Relaxed structures: GaN/In0.1875Al0.8125N on In0.1875Al0.8125N(10−10)

Each layer is strained to the substrate's lattice, and an alloy is one quasirandom cell.

Bulk GaN, strained in its (10-10) plane (GaN), relaxed in r2SCAN+rVV10:
{"group": "Cmc2_1", "cell": {"a": 3.184, "b": 5.531, "c": 5.11}, "sites": [["Ga", "4a", 0, 0.3335, 0.2478], ["N", "4a", 0, 0.3336, 0.6272]]}

A superlattice of the two layers (26 Al, 32 Ga, 6 In and 64 N atoms), relaxed in r2SCAN:
128
Lattice="10.22 0 0 0 6.368 0 0 0 22.0934" pbc="T T T"
N 5.767 1.593 0.826
N 5.767 4.775 0.826
N 0.649 1.596 0.944
Ga 3.812 1.621 0.919
Ga 8.926 1.595 0.896
Ga 3.812 4.747 0.919
N 0.649 4.772 0.944
Ga 8.926 4.773 0.896
Ga 1.263 0 1.847
N 3.214 0 1.82
Ga 6.365 0 1.793
N 8.308 0 1.821
Ga 6.368 3.184 1.8
N 8.307 3.184 1.829
Ga 1.261 3.184 1.862
N 3.208 3.184 1.88
N 5.763 0 3.649
N 0.65 0 3.681
Ga 3.823 0 3.675
Ga 8.928 0 3.671
N 0.644 3.184 3.69
Ga 3.828 3.184 3.703
N 5.766 3.184 3.655
Ga 8.925 3.184 3.677
Ga 1.266 1.592 4.598
N 3.209 1.588 4.612
Ga 6.377 1.59 4.592
N 8.314 1.59 4.604
Ga 1.266 4.776 4.598
N 3.209 4.78 4.612
Ga 6.377 4.778 4.592
N 8.314 4.778 4.604
N 0.649 1.594 6.427
N 5.766 1.592 6.443
N 0.649 4.774 6.427
N 5.766 4.775 6.443
Ga 3.826 1.592 6.455
Ga 8.928 1.593 6.453
Ga 3.826 4.776 6.455
Ga 8.928 4.775 6.453
Ga 1.267 0 7.334
Ga 1.269 3.184 7.342
N 3.209 0 7.375
Ga 6.38 0 7.377
N 8.317 0 7.384
N 3.212 3.184 7.39
Ga 6.377 3.184 7.382
N 8.316 3.184 7.389
N 0.655 0 9.152
Ga 3.818 0 9.216
N 5.759 0 9.226
Ga 8.932 0 9.236
N 0.661 3.184 9.166
Ga 3.812 3.184 9.247
N 5.755 3.184 9.232
Ga 8.933 3.184 9.243
Ga 1.265 1.585 10.078
Ga 1.265 4.783 10.078
N 3.229 1.573 10.195
Ga 6.38 1.591 10.158
N 8.305 1.59 10.178
N 3.229 4.795 10.195
Ga 6.38 4.777 10.158
N 8.305 4.778 10.178
N 0.468 1.567 11.806
N 0.468 4.801 11.806
Al 3.93 1.575 11.956
Al 8.843 1.579 11.99
Al 3.93 4.793 11.957
Al 8.843 4.789 11.99
N 5.82 1.593 12.05
N 5.82 4.775 12.05
N 3.352 3.184 12.7
In 1.295 0 12.897
N 3.439 0 12.924
N 8.287 0 12.942
In 1.227 3.184 12.862
Al 6.436 3.184 12.923
N 8.338 3.184 12.92
Al 6.374 0 12.956
In 3.846 3.184 14.746
Al 3.85 0 14.793
N 5.773 0 14.79
Al 8.891 0 14.771
N 5.976 3.184 14.765
Al 8.885 3.184 14.776
N 0.562 0 14.876
N 0.596 3.184 14.885
N 3.125 1.469 15.742
Al 1.199 1.574 15.693
Al 6.429 1.579 15.668
N 8.303 1.582 15.659
Al 1.199 4.794 15.693
Al 6.429 4.789 15.668
N 8.303 4.786 15.659
N 3.125 4.899 15.742
N 0.478 1.608 17.382
N 0.478 4.76 17.382
Al 3.913 1.58 17.466
N 5.822 1.589 17.48
Al 8.846 1.599 17.486
Al 3.913 4.787 17.466
N 5.822 4.779 17.48
Al 8.846 4.769 17.486
N 3.363 0 18.272
Al 6.422 0 18.392
N 8.326 0 18.414
N 3.442 3.184 18.4
Al 6.363 3.184 18.411
N 8.277 3.184 18.424
In 1.236 0 18.451
In 1.292 3.184 18.465
N 5.982 0 20.238
In 3.861 0 20.306
Al 8.873 0 20.268
Al 3.859 3.184 20.265
N 5.774 3.184 20.252
Al 8.879 3.184 20.251
N 0.535 3.184 20.448
N 0.572 0 20.477
Al 6.422 1.608 21.141
N 8.3 1.605 21.127
Al 6.422 4.76 21.141
N 8.3 4.763 21.127
N 3.095 1.742 21.2
N 3.095 4.626 21.2
Al 1.2 1.618 21.257
Al 1.2 4.751 21.257
